Relaxed point defects in In4GeS4 (Pa-3)

Each is one defect in a periodic cell, named by the atoms that it adds and removes. Nearby atoms may have rearranged, and its site needn't be the most stable one. Unless it was free, the lattice is the bulk crystal's, which may come from another functional.

One interstitial Al atom (AlGe8In32S32, charge +3), loosely relaxed in r2SCAN:
73
Lattice="12.3044 0 0 0 12.3044 0 0 0 12.3044" pbc="T T T"
In 11.482 2.487 0.405
In 6.984 8.96 0.416
Al 1.27 5.306 0.486
In 8.827 5.799 0.635
In 9.491 11.827 0.755
S 9.106 2.045 0.937
S 9.369 8.235 0.937
S 7.062 11.376 0.914
S 11.369 5.014 0.958
Ge 1.245 1.121 1.275
Ge 5.036 7.456 1.302
S 5.229 3.037 2.119
S 0.964 9.13 2.137
S 2.044 5.205 2.643
In 2.787 2.653 2.738
In 3.438 8.957 2.743
In 5.776 5.419 2.78
In 0.405 11.51 2.867
S 8.313 5.201 3.042
S 4.056 11.399 3.029
S 10.198 11.337 3.133
In 8.896 2.725 3.398
In 9.528 8.892 3.423
In 6.583 11.571 3.362
In 11.841 5.389 3.486
S 11.38 2.991 4.047
S 7.076 9.183 4.039
Ge 7.386 1.23 4.931
Ge 11.062 7.423 4.955
S 2.998 2.138 5.207
S 5.217 5.198 5.195
S 3.131 8.258 5.21
S 0.945 11.363 5.283
In 3.376 11.906 5.419
In 2.903 5.829 5.68
In 5.399 2.76 5.758
In 0.744 8.938 5.766
In 11.497 3.299 6.553
In 6.902 9.532 6.56
In 8.909 0.386 6.906
In 9.549 6.551 6.921
S 7.125 7.084 7.018
S 11.348 0.895 7.093
S 9.161 4.045 7.102
S 9.291 10.177 7.085
Ge 1.165 4.833 7.397
Ge 4.93 11.089 7.382
S 5.146 3.134 8.292
S 0.929 9.202 8.306
In 2.682 3.293 8.863
In 0.378 6.828 8.912
In 3.391 9.586 8.863
In 5.711 0.743 8.956
S 4.102 7.102 9.031
S 2.071 0.882 9.224
S 8.226 0.902 9.294
S 10.209 7.045 9.338
In 6.635 6.892 9.424
In 11.851 0.696 9.516
In 8.899 3.334 9.544
In 9.553 9.523 9.532
S 11.352 3.085 10.242
S 7.105 9.241 10.201
Ge 7.344 4.892 10.971
Ge 11.016 11.05 11.064
S 5.166 0.982 11.389
In 3.718 6.818 11.443
S 1.146 7.123 11.405
S 3.126 10.139 11.365
S 2.873 4.223 11.464
In 2.78 0.351 11.595
In 5.413 3.372 11.946
In 0.719 9.638 11.986

One interstitial Al atom (AlGe8In32S32, charge +1), relaxed in r2SCAN:
73
Lattice="12.3044 0 0 0 12.3044 0 0 0 12.3044" pbc="T T T"
In 11.815 2.754 0.111
In 6.854 9.038 0.389
In 8.875 6.016 0.501
S 9.399 2.209 0.693
In 9.571 11.95 0.696
S 9.323 8.449 0.844
S 7.121 11.47 0.948
S 11.165 5.027 1.127
Ge 1.346 1.248 1.213
Ge 4.916 7.437 1.232
S 5.298 3.043 2.076
S 0.889 9.202 2.104
Al 9.769 3.589 2.54
In 2.812 2.814 2.713
In 5.786 5.437 2.721
In 3.356 8.903 2.751
In 0.439 11.613 2.777
S 8.35 5.401 2.911
S 2.306 5.333 2.957
S 4.01 11.357 3.003
S 10.202 11.473 3.103
In 6.513 11.456 3.348
In 12.177 5.677 3.405
In 9.569 8.98 3.354
S 11.61 3.262 3.944
In 8.307 2.042 4.037
S 7.115 9.119 4.039
Ge 11.078 7.516 4.912
S 2.97 2.12 5.165
S 5.314 5.2 5.173
S 3.132 8.278 5.225
S 0.952 11.401 5.209
In 2.882 5.763 5.432
In 3.392 11.895 5.414
Ge 6.747 0.595 5.547
In 5.318 2.799 5.761
In 0.755 8.99 5.778
In 11.585 3.423 6.507
In 6.864 9.55 6.571
In 9.51 6.6 6.842
In 8.934 0.362 7.007
S 11.334 0.969 6.979
S 9.183 4.063 6.982
S 7.079 7.111 7.058
S 9.277 10.164 7.102
Ge 1.282 4.912 7.37
Ge 4.85 11.022 7.436
S 5.201 3.134 8.273
S 0.878 9.252 8.295
In 5.722 0.728 8.905
In 2.75 3.397 8.927
In 3.342 9.517 8.944
In 0.417 6.852 8.952
S 2.115 0.928 9.165
S 4.001 7.053 9.199
S 8.254 0.979 9.342
S 10.191 7.049 9.25
In 11.906 0.714 9.411
In 8.947 3.435 9.476
In 6.515 6.907 9.468
In 9.534 9.508 9.555
S 11.465 3.191 9.983
S 7.063 9.285 10.18
Ge 7.38 4.932 10.947
Ge 11.06 11.071 11.006
S 5.23 0.935 11.345
S 3.037 4.046 11.394
S 0.867 7.027 11.425
S 3.096 10.156 11.415
In 2.823 0.369 11.544
In 3.338 6.575 11.595
In 5.443 3.367 11.847
In 0.696 9.498 11.879

One interstitial Al atom (AlGe8In32S32, charge +2, atomic moments summing to 0.6 μB), loosely relaxed in r2SCAN:
73
Lattice="12.3044 0 0 0 12.3044 0 0 0 12.3044" pbc="T T T"
In 11.489 2.5 0.413
In 6.974 8.955 0.427
Al 1.278 5.293 0.472
In 8.844 5.789 0.644
In 9.498 11.826 0.754
S 9.111 2.044 0.945
S 11.366 5.02 0.949
S 9.363 8.244 0.946
S 7.067 11.377 0.916
Ge 1.25 1.125 1.271
Ge 5.031 7.448 1.328
S 5.229 3.044 2.125
S 0.97 9.134 2.14
In 2.792 2.646 2.747
S 2.025 5.197 2.677
In 5.793 5.42 2.823
In 3.445 8.967 2.771
In 0.412 11.512 2.866
S 4.057 11.418 3.021
S 8.324 5.197 3.061
S 10.205 11.338 3.133
In 8.909 2.72 3.408
In 9.531 8.89 3.431
In 6.583 11.585 3.363
In 11.824 5.372 3.497
S 7.076 9.195 4.043
S 11.375 2.98 4.069
Ge 7.379 1.24 4.931
Ge 11.075 7.424 4.962
S 3.011 2.129 5.212
S 5.204 5.225 5.217
S 3.164 8.274 5.216
In 2.761 5.761 5.35
S 0.946 11.363 5.281
In 3.383 11.897 5.421
In 5.411 2.796 5.752
In 0.781 8.927 5.765
In 11.526 3.324 6.598
In 6.889 9.53 6.566
In 8.902 0.396 6.907
In 9.548 6.551 6.925
S 7.121 7.084 7.022
S 11.337 0.9 7.095
S 9.158 4.045 7.105
S 9.28 10.185 7.088
Ge 1.226 4.857 7.345
Ge 4.923 11.085 7.395
S 5.171 3.127 8.278
S 0.924 9.192 8.303
In 2.687 3.308 8.858
In 0.383 6.791 8.906
In 3.38 9.569 8.862
In 5.711 0.747 8.959
S 4.101 7.096 9.061
S 2.072 0.856 9.214
S 8.225 0.899 9.301
S 10.196 7.054 9.339
In 6.633 6.892 9.431
In 11.86 0.695 9.509
In 8.889 3.339 9.549
In 9.549 9.525 9.533
S 11.346 3.076 10.25
S 7.103 9.248 10.212
Ge 7.34 4.897 10.987
Ge 11.021 11.051 11.06
S 5.162 0.983 11.394
S 2.889 4.225 11.44
S 1.135 7.124 11.405
S 3.122 10.131 11.368
In 3.707 6.83 11.466
In 2.775 0.345 11.584
In 5.39 3.386 11.944
In 0.714 9.622 11.985

One interstitial B atom (BGe8In32S32, charge +3), loosely relaxed in r2SCAN:
73
Lattice="12.3044 0 0 0 12.3044 0 0 0 12.3044" pbc="T T T"
In 11.55 2.601 0.365
In 6.768 9.017 0.406
In 9.625 11.16 0.708
S 7.166 11.46 0.866
S 9.255 8.437 0.954
S 10.94 5.089 1.12
S 9.072 2.594 1.204
Ge 1.269 1.19 1.284
Ge 4.88 7.419 1.257
B 9.382 4.31 1.697
S 5.224 2.998 2.101
S 0.933 9.159 2.112
In 5.715 5.382 2.692
In 2.747 2.777 2.757
In 3.387 8.92 2.797
In 0.438 11.532 2.823
S 2.087 5.245 3.006
S 8.395 5.168 2.956
S 4.075 11.378 3.001
S 10.213 11.377 3.127
In 6.597 11.587 3.289
In 11.955 5.487 3.564
In 9.552 8.937 3.57
In 8.958 2.772 3.975
S 7.085 9.208 4.021
S 11.455 3.061 4.112
Ge 7.277 1.125 5.041
S 5.296 5.192 5.142
Ge 11.092 7.452 5.061
S 2.996 2.116 5.209
S 0.959 11.369 5.248
S 3.16 8.249 5.251
In 2.862 5.737 5.405
In 3.392 11.902 5.39
In 5.361 2.779 5.754
In 0.805 8.958 5.813
In 6.848 9.539 6.545
In 11.679 3.355 6.642
In 8.923 0.354 6.942
S 9.238 4.035 7.009
In 9.498 6.551 6.964
S 7.083 7.095 7.01
S 9.272 10.15 7.045
S 11.349 0.922 7.084
Ge 1.338 4.904 7.407
Ge 4.89 11.073 7.385
S 5.253 3.119 8.265
S 0.921 9.26 8.324
In 5.71 0.714 8.938
In 2.808 3.387 8.939
In 3.384 9.596 8.928
In 0.565 6.851 8.997
S 2.1 0.944 9.198
S 3.929 7.108 9.2
S 8.237 0.846 9.317
In 8.83 3.289 9.43
In 6.418 6.865 9.38
S 10.259 7.095 9.399
In 11.905 0.76 9.496
In 9.532 9.607 9.498
S 11.28 3.118 10.223
S 7.109 9.182 10.193
Ge 7.282 4.865 10.825
Ge 11.194 11.002 10.961
S 5.205 0.919 11.371
S 3.046 4.044 11.392
S 3.161 10.185 11.401
S 0.866 6.966 11.483
In 2.774 0.399 11.574
In 3.346 6.551 11.617
In 9.241 6.371 11.776
In 5.405 3.33 11.913
In 0.802 9.443 11.889

One interstitial B atom (BGe8In32S32, charge +1), loosely relaxed in r2SCAN:
73
Lattice="12.3044 0 0 0 12.3044 0 0 0 12.3044" pbc="T T T"
In 11.671 2.601 0.37
In 6.917 8.99 0.438
In 8.682 5.88 0.621
B 0.468 6.11 0.571
In 9.56 11.888 0.744
S 11.19 5.192 0.801
S 9.257 2.117 0.913
S 9.318 8.295 0.957
S 7.133 11.401 0.955
Ge 5.009 7.407 1.317
Ge 1.435 1.409 1.467
S 1.552 5.985 1.961
S 5.192 3.084 2.132
S 0.932 9.33 2.128
In 3.385 8.895 2.737
In 5.826 5.402 2.858
In 0.482 11.701 2.898
S 8.369 5.212 3.044
In 2.715 3.156 3.087
S 4.09 11.319 3.075
S 10.25 11.416 3.128
In 8.965 2.726 3.374
In 11.724 5.492 3.407
In 9.562 8.975 3.434
In 6.598 11.576 3.389
S 11.44 3.082 4.012
S 7.115 9.196 4.075
Ge 7.459 1.231 4.912
Ge 11.018 7.455 4.98
In 2.755 5.318 5.057
S 3.056 7.915 5.056
S 5.287 5.164 5.27
S 1.019 11.248 5.299
S 3.125 1.946 5.406
In 3.45 11.785 5.477
In 0.826 8.811 5.739
In 5.484 2.729 5.768
In 11.609 3.33 6.588
In 6.928 9.503 6.604
In 8.966 0.389 6.891
In 9.496 6.516 6.904
S 11.405 0.892 7.039
S 9.215 4.008 7.091
S 7.087 7.063 7.081
S 9.314 10.17 7.098
Ge 1.354 4.799 7.284
Ge 4.954 10.993 7.455
S 5.293 3.081 8.294
S 0.965 9.132 8.298
In 0.378 6.723 8.782
In 2.818 3.32 8.868
In 5.744 0.693 8.968
In 3.406 9.534 8.962
S 4.019 7.072 9.212
S 2.132 0.89 9.295
S 8.274 0.893 9.279
S 10.218 7.033 9.291
In 11.922 0.705 9.468
In 6.541 6.86 9.488
In 9.563 9.499 9.539
In 8.924 3.341 9.553
S 11.39 3.084 10.205
S 7.118 9.216 10.222
Ge 7.306 4.842 10.974
Ge 11.027 11.075 11.018
S 3.026 4.055 11.329
S 5.241 0.907 11.408
S 0.983 7.064 11.383
S 3.109 10.193 11.419
In 3.579 6.507 11.611
In 2.813 0.451 11.707
In 5.38 3.328 11.939
In 0.719 9.684 11.972

One interstitial B atom (BGe8In32S32, charge -1), loosely relaxed in r2SCAN:
73
Lattice="12.3044 0 0 0 12.3044 0 0 0 12.3044" pbc="T T T"
In 11.634 2.585 0.354
B 0.787 5.717 0.367
In 6.941 8.94 0.413
In 8.8 5.796 0.545
In 9.542 11.891 0.734
S 11.287 5.108 0.839
S 9.223 2.089 0.93
S 9.344 8.256 0.938
S 7.121 11.357 0.934
Ge 4.999 7.404 1.284
Ge 1.415 1.418 1.459
S 4.948 3.194 1.831
S 1.649 5.9 2.063
S 0.948 9.325 2.181
In 5.82 5.349 2.719
In 3.394 8.834 2.786
In 0.524 11.712 2.936
In 2.61 3.336 2.989
S 8.353 5.183 2.986
S 4.112 11.27 3.1
S 10.271 11.392 3.109
In 9.054 2.741 3.385
In 11.808 5.549 3.374
In 9.596 8.95 3.414
In 6.625 11.543 3.374
S 11.499 3.137 4.065
S 7.145 9.17 4.07
Ge 7.499 1.224 4.849
Ge 11.033 7.445 4.981
S 5.329 5.133 5.144
S 3.095 7.914 5.132
In 2.765 5.292 5.158
S 3.141 1.931 5.307
S 1.031 11.236 5.346
In 3.462 11.79 5.495
In 5.491 2.693 5.653
In 0.838 8.792 5.77
In 6.925 9.483 6.604
In 11.734 3.362 6.664
In 8.974 0.403 6.874
In 9.514 6.521 6.906
S 11.416 0.903 7.044
S 9.299 4.011 7.075
S 7.088 7.043 7.072
S 9.312 10.175 7.09
Ge 1.511 4.766 7.48
Ge 4.944 10.963 7.478
S 5.475 3.03 8.13
S 0.967 9.138 8.307
In 0.455 6.712 8.928
In 5.757 0.682 8.953
In 3.391 9.499 8.992
In 3.054 3.457 9.237
S 4.057 7.033 9.243
S 8.297 0.836 9.269
S 2.148 0.975 9.349
S 10.238 7.048 9.28
In 11.951 0.753 9.473
In 8.835 3.323 9.516
In 6.613 6.822 9.507
In 9.602 9.511 9.536
S 11.305 3.089 10.193
S 7.148 9.214 10.202
Ge 7.24 4.778 11.005
Ge 11.031 11.129 11.017
S 5.279 0.933 11.395
S 3.091 10.196 11.449
In 4.927 3.453 11.541
S 0.898 7.262 11.455
In 3.467 6.539 11.631
In 2.853 0.429 11.723
S 1.929 4.488 11.713
In 0.671 9.728 12.032

One interstitial B atom (BGe8In32S32, charge -3), loosely relaxed in r2SCAN:
73
Lattice="12.3044 0 0 0 12.3044 0 0 0 12.3044" pbc="T T T"
In 10.989 2.53 0.542
In 6.952 8.979 0.492
B 7.718 4.715 0.676
In 9.707 12.233 0.824
S 7.268 11.459 0.899
S 11.57 5.011 1.031
S 8.403 2.986 1.051
S 9.446 8.496 1.055
Ge 1.07 1.316 1.182
In 9.316 6.053 1.296
Ge 4.958 7.359 1.286
S 5.059 2.813 1.991
S 0.945 9.188 2.073
In 6.149 5.207 2.355
In 2.694 2.682 2.704
In 3.42 8.929 2.684
In 0.471 11.6 2.756
S 2.168 5.18 3.041
S 4.129 11.382 3.003
S 10.276 11.49 3.261
In 6.657 11.664 3.285
In 11.989 5.345 3.444
In 9.675 9.071 3.529
In 8.874 3.103 3.612
S 8.566 5.562 3.843
S 7.164 9.271 4.041
S 11.4 2.965 4.105
Ge 7.436 1.293 4.882
S 5.356 5.121 4.922
Ge 11.163 7.387 4.916
S 3.007 2.058 5.194
S 3.232 8.222 5.179
S 1.005 11.325 5.204
In 2.976 5.688 5.351
In 3.417 11.861 5.377
In 5.395 2.759 5.651
In 0.852 8.886 5.708
In 11.615 3.316 6.612
In 6.876 9.479 6.556
In 9.46 6.474 6.708
In 8.918 0.399 6.857
S 11.351 0.882 7.126
S 9.212 3.972 7.102
S 7.046 7.046 7.101
S 9.254 10.176 7.069
Ge 1.312 4.905 7.31
Ge 4.892 10.999 7.363
S 5.133 3.047 8.175
S 0.959 9.229 8.225
In 5.667 0.675 8.878
In 2.684 3.347 8.893
In 0.419 6.834 8.88
In 3.39 9.509 8.903
S 8.172 0.842 9.233
S 2.011 0.905 9.166
S 10.205 6.99 9.151
S 4.041 7.064 9.162
In 9.589 9.442 9.514
In 11.798 0.632 9.585
In 8.789 3.324 9.556
In 6.56 6.808 9.564
S 7.14 9.172 10.237
S 11.197 2.999 10.313
Ge 7.106 4.688 11.023
Ge 10.979 10.955 11.122
S 5.089 0.715 11.291
S 2.838 4.034 11.33
S 0.91 7.003 11.327
S 3.062 10.137 11.344
In 2.634 0.349 11.578
In 3.382 6.563 11.582
In 5.166 3.148 11.767
In 0.679 9.433 11.828

One interstitial B atom (BGe8In32S32, charge -2, atomic moments summing to 0.6 μB), loosely relaxed in r2SCAN:
73
Lattice="12.3044 0 0 0 12.3044 0 0 0 12.3044" pbc="T T T"
In 11.639 2.61 0.348
B 0.794 5.734 0.372
In 6.928 8.937 0.415
In 8.851 5.797 0.555
In 9.557 11.9 0.742
S 9.225 2.101 0.938
S 11.323 5.124 0.901
S 9.335 8.274 0.943
S 7.13 11.36 0.93
Ge 4.983 7.402 1.286
Ge 1.408 1.406 1.43
S 5.011 3.169 1.833
S 1.692 5.963 2.026
S 0.935 9.31 2.196
In 5.804 5.345 2.719
In 3.384 8.839 2.789
In 0.511 11.704 2.901
In 2.636 3.302 2.964
S 8.341 5.202 2.993
S 4.11 11.28 3.088
S 10.258 11.392 3.118
In 9.034 2.769 3.389
In 9.595 8.944 3.42
In 6.62 11.556 3.369
In 11.994 5.525 3.493
S 11.483 3.112 4.058
S 7.138 9.178 4.067
Ge 7.478 1.243 4.845
Ge 11.046 7.442 4.981
S 5.232 5.142 5.131
In 2.637 5.35 5.117
S 3.111 7.995 5.16
S 3.134 1.927 5.324
S 1.018 11.26 5.321
In 3.455 11.792 5.49
In 5.467 2.713 5.662
In 0.831 8.819 5.777
In 6.917 9.471 6.601
In 11.737 3.37 6.657
In 8.957 0.406 6.864
In 9.523 6.523 6.902
S 11.398 0.912 7.056
S 9.292 4.013 7.05
S 7.089 7.03 7.067
S 9.302 10.179 7.086
Ge 1.521 4.767 7.491
Ge 4.939 10.951 7.469
S 5.486 3.03 8.144
S 0.972 9.123 8.322
In 5.754 0.674 8.942
In 0.439 6.689 8.942
In 3.405 9.472 8.986
S 4.063 7.008 9.239
S 8.292 0.847 9.259
S 2.148 0.917 9.303
In 3.039 3.429 9.252
S 10.229 7.058 9.278
In 11.955 0.745 9.485
In 8.845 3.341 9.495
In 6.623 6.816 9.511
In 9.592 9.523 9.545
S 11.306 3.082 10.183
S 7.131 9.219 10.203
Ge 7.276 4.782 11.021
Ge 11.051 11.119 11.03
S 5.254 0.933 11.376
S 3.109 10.159 11.439
In 4.952 3.474 11.543
S 0.896 7.254 11.452
In 3.5 6.457 11.625
In 2.825 0.4 11.691
S 1.883 4.47 11.731
In 0.697 9.717 12.042

One interstitial B atom (BGe8In32S32, atomic moments summing to 0.6 μB), loosely relaxed in r2SCAN:
73
Lattice="12.3044 0 0 0 12.3044 0 0 0 12.3044" pbc="T T T"
In 11.641 2.644 0.396
In 6.912 8.978 0.445
B 0.513 6.055 0.533
In 8.774 5.857 0.642
In 9.55 11.91 0.763
S 9.222 2.132 0.944
S 11.239 5.181 0.913
S 9.318 8.301 0.942
S 7.125 11.397 0.956
Ge 4.991 7.408 1.305
Ge 1.399 1.368 1.427
S 1.72 5.766 1.8
S 5.232 3.061 2.116
S 0.928 9.25 2.121
In 5.81 5.399 2.835
In 3.387 8.879 2.768
In 0.482 11.646 2.86
In 2.72 3.141 2.993
S 8.337 5.253 3.066
S 4.085 11.317 3.064
S 10.25 11.392 3.131
In 8.972 2.786 3.403
In 9.579 8.941 3.424
In 6.594 11.593 3.392
In 12.152 5.455 3.58
S 11.436 3.066 4.049
S 7.122 9.207 4.07
Ge 7.443 1.27 4.907
In 2.621 5.375 5.037
Ge 11.051 7.424 4.955
S 3.066 7.992 5.116
S 5.173 5.187 5.231
S 0.996 11.278 5.282
S 3.107 1.96 5.364
In 3.428 11.797 5.461
In 5.448 2.762 5.748
In 0.796 8.845 5.761
In 11.616 3.331 6.613
In 6.906 9.49 6.595
In 8.939 0.404 6.89
In 9.508 6.536 6.889
S 11.379 0.891 7.07
S 9.212 4.021 7.098
S 7.08 7.047 7.072
S 9.283 10.183 7.106
Ge 1.346 4.822 7.333
Ge 4.935 10.994 7.436
S 5.28 3.084 8.277
S 0.952 9.137 8.318
In 0.348 6.722 8.824
In 5.735 0.696 8.947
In 2.806 3.326 8.882
In 3.397 9.524 8.947
S 4.028 7.067 9.202
S 2.117 0.886 9.265
S 8.261 0.909 9.283
S 10.186 7.058 9.293
In 11.908 0.721 9.494
In 6.55 6.859 9.492
In 8.921 3.36 9.553
In 9.551 9.527 9.551
S 11.38 3.099 10.214
S 7.103 9.225 10.225
Ge 7.341 4.863 11.001
Ge 11.023 11.093 11.044
S 3.071 4.043 11.324
S 5.224 0.901 11.383
S 0.957 7.082 11.38
S 3.101 10.181 11.404
In 3.546 6.514 11.606
In 2.788 0.432 11.675
In 5.424 3.319 11.927
In 0.707 9.663 11.964

One interstitial B atom (BGe8In32S32, charge +2, atomic moments summing to 0.6 μB), loosely relaxed in r2SCAN:
73
Lattice="12.3044 0 0 0 12.3044 0 0 0 12.3044" pbc="T T T"
In 11.546 2.585 0.368
In 6.813 9.004 0.416
In 9.604 11.167 0.751
S 7.139 11.472 0.878
S 9.273 8.521 1.062
S 9.079 2.546 1.234
S 10.963 5.023 1.171
Ge 4.897 7.405 1.237
Ge 1.267 1.182 1.274
B 9.388 4.272 1.71
S 5.211 2.97 2.077
S 0.928 9.165 2.103
In 2.752 2.762 2.745
In 5.739 5.348 2.657
In 3.389 8.901 2.779
In 0.443 11.54 2.827
S 8.396 5.137 2.965
S 2.096 5.23 2.998
S 4.062 11.365 3.011
S 10.224 11.476 3.164
In 6.579 11.586 3.301
In 11.957 5.473 3.544
In 9.552 9.023 3.587
In 8.979 2.755 3.997
S 7.076 9.22 4.055
S 11.471 3.056 4.155
Ge 7.269 1.127 5.046
Ge 11.087 7.462 4.986
S 5.302 5.181 5.116
S 2.99 2.098 5.2
S 3.152 8.234 5.235
S 0.954 11.355 5.253
In 2.869 5.721 5.393
In 3.384 11.886 5.401
In 5.352 2.774 5.746
In 0.793 8.937 5.807
In 6.844 9.536 6.573
In 11.656 3.368 6.679
In 9.464 6.549 6.827
In 8.902 0.38 6.962
S 9.213 4.031 7.02
S 7.051 7.096 7.036
S 9.264 10.182 7.034
S 11.336 0.926 7.094
Ge 1.343 4.906 7.403
Ge 4.891 11.073 7.393
S 5.227 3.114 8.253
S 0.955 9.284 8.311
In 5.706 0.718 8.934
In 2.789 3.383 8.946
In 0.564 6.876 8.948
In 3.41 9.574 8.928
S 10.299 7.143 9.146
S 2.078 0.939 9.193
S 3.957 7.096 9.2
S 8.221 0.88 9.33
In 6.465 6.791 9.439
In 11.88 0.762 9.508
In 8.765 3.355 9.487
In 9.543 9.6 9.474
S 11.258 3.115 10.234
S 7.134 9.163 10.202
Ge 11.156 11.017 10.981
Ge 7.352 4.919 11.052
S 5.173 0.891 11.358
S 3.008 4.03 11.4
S 3.139 10.161 11.397
S 0.844 6.969 11.45
In 2.753 0.373 11.563
In 3.335 6.542 11.603
In 9.491 6.473 11.685
In 5.394 3.317 11.865
In 0.767 9.444 11.878
